Relaxed structures: Fm-3m Ca(100) on Immm V3B4(001)

5 cells of Ca(100) on 9 of V3B4(001), with [031] along [100]; the film is strained by +3.2% and +1.4% in the plane and −3.7% along its normal. The learned potential PET-MAD placed the film on the substrate, for up to three pairs of terminations. DFT then relaxed up to 6 Å on each side of the interface, with the rest of the substrate held and the rest of the film rigid, and the same atoms of each slab alone.

The interface (B72Ca25V54), relaxed in r2SCAN+rVV10:
151
Lattice="8.9014 0 0 0 9.0656 0 0 0 38.4" pbc="T T F"
V 0.001 1.509 6.899
V 2.968 1.509 6.899
V 5.935 1.509 6.899
V 0.001 4.531 6.899
V 2.968 4.531 6.899
V 5.935 4.531 6.899
V 0.001 7.553 6.899
V 2.968 7.553 6.899
V 5.935 7.553 6.899
B 1.486 3.016 7.418
B 4.453 3.016 7.418
B 7.42 3.016 7.418
B 1.486 6.038 7.418
B 4.453 6.038 7.418
B 7.42 6.038 7.418
B 1.486 9.06 7.418
B 4.453 9.06 7.418
B 7.42 9.06 7.418
B 0 3.021 8.385
B 2.967 3.021 8.385
B 5.934 3.021 8.385
B 0 6.042 8.385
B 2.967 6.042 8.385
B 5.934 6.042 8.385
B 0 9.064 8.385
B 2.967 9.064 8.385
B 5.934 9.064 8.385
V 1.483 1.51 9.284
V 4.45 1.51 9.284
V 7.418 1.51 9.284
V 1.483 4.532 9.284
V 4.45 4.532 9.284
V 7.418 4.532 9.284
V 1.483 7.554 9.284
V 4.45 7.554 9.284
V 7.418 7.554 9.284
B -0.001 3.02 10.116
B 2.966 3.02 10.116
B 5.934 3.02 10.116
B -0.001 6.042 10.116
B 2.966 6.042 10.116
B 5.934 6.042 10.116
B -0.001 9.064 10.116
B 2.966 9.064 10.116
B 5.934 9.064 10.116
B 1.484 0 11.048
B 4.451 0 11.048
B 7.418 0 11.048
B 1.484 3.022 11.048
B 4.451 3.022 11.048
B 7.418 3.022 11.048
B 1.484 6.044 11.048
B 4.451 6.044 11.048
B 7.418 6.044 11.048
V 0 1.511 11.718
V 2.967 1.511 11.718
V 5.934 1.511 11.718
V 0 4.533 11.718
V 2.967 4.533 11.718
V 5.934 4.533 11.718
V 0 7.555 11.718
V 2.967 7.555 11.718
V 5.934 7.555 11.718
V 1.484 0 13.357
V 4.451 0 13.357
V 7.418 0 13.357
V 1.484 3.022 13.357
V 4.451 3.022 13.357
V 7.418 3.022 13.357
V 1.484 6.044 13.357
V 4.451 6.044 13.357
V 7.418 6.044 13.357
B 0.004 1.514 14.025
B 2.968 1.506 14.028
B 5.93 1.513 14.025
B 2.967 4.533 14.027
B 5.941 4.533 14.031
B 8.895 4.533 14.031
B 0.004 7.552 14.025
B 2.966 7.56 14.027
B 5.93 7.552 14.025
B 7.418 1.517 14.944
B 7.417 7.549 14.944
B 1.488 1.506 14.966
B 4.447 1.507 14.967
B 1.479 4.533 14.956
B 4.455 4.532 14.956
B 7.418 4.533 14.986
B 1.488 7.558 14.967
B 4.446 7.56 14.965
V 0.001 0 15.792
V 2.967 0 15.838
V 5.933 0.001 15.791
V 2.969 3.012 15.798
V 5.936 3.027 15.811
V 8.9 3.027 15.811
V 5.935 6.038 15.811
V 8.9 6.039 15.811
V 2.965 6.054 15.798
B 1.497 1.504 16.718
B 4.435 1.504 16.718
B 7.419 1.53 16.67
B 1.463 4.537 16.69
B 4.471 4.529 16.69
B 7.417 7.535 16.669
B 1.499 7.562 16.718
B 4.437 7.561 16.717
B 7.418 4.533 16.779
B 0.007 1.504 17.581
B 5.939 1.534 17.59
B 2.967 4.533 17.571
B 8.896 7.532 17.59
B 5.926 7.56 17.579
B 2.951 1.479 17.713
B 5.944 4.502 17.71
B 8.891 4.564 17.71
B 2.983 7.587 17.713
V 7.416 9.064 18.098
V 4.404 3.022 18.191
V 1.485 3.051 18.191
V 1.53 6.044 18.19
V 4.449 6.015 18.19
V 4.541 0.024 18.291
V 7.458 2.946 18.293
V 7.376 6.122 18.293
V 1.395 9.041 18.292
Ca 5.696 4.079 20.65
Ca 0.24 4.992 20.649
Ca 2.512 1.736 20.659
Ca 3.422 7.337 20.657
Ca 7.445 0.018 20.849
Ca 4.79 0.925 23.491
Ca 8.322 2.692 23.481
Ca 2.972 4.54 23.494
Ca 6.522 6.393 23.474
Ca 1.158 8.156 23.498
Ca 7.423 0.008 26.115
Ca 2.082 1.822 26.115
Ca 5.643 3.635 26.115
Ca 0.302 5.448 26.115
Ca 3.863 7.261 26.115
Ca 4.753 0.91 28.782
Ca 8.314 2.723 28.782
Ca 2.973 4.536 28.782
Ca 6.534 6.349 28.782
Ca 1.193 8.162 28.782
Ca 7.427 -0.001 31.397
Ca 2.086 1.813 31.397
Ca 5.646 3.626 31.397
Ca 0.305 5.439 31.397
Ca 3.866 7.252 31.397

The strained slab of Fm-3m Ca(100) alone (Ca25), relaxed in r2SCAN+rVV10:
25
Lattice="8.9014 0 0 0 9.0656 0 0 0 24" pbc="T T F"
Ca 7.42 0.002 6.737
Ca 2.081 1.811 6.734
Ca 5.641 3.63 6.732
Ca 0.301 5.441 6.732
Ca 3.86 7.26 6.735
Ca 4.747 0.916 9.332
Ca 8.307 2.729 9.331
Ca 2.966 4.542 9.329
Ca 6.527 6.354 9.331
Ca 1.185 8.167 9.332
Ca 7.417 0.015 11.986
Ca 2.076 1.828 11.986
Ca 5.636 3.641 11.986
Ca 0.295 5.454 11.986
Ca 3.856 7.267 11.986
Ca 4.747 0.916 14.653
Ca 8.307 2.729 14.653
Ca 2.966 4.542 14.653
Ca 6.527 6.356 14.653
Ca 1.186 8.169 14.653
Ca 7.42 0.006 17.268
Ca 2.079 1.819 17.268
Ca 5.64 3.632 17.268
Ca 0.299 5.445 17.268
Ca 3.859 7.258 17.268
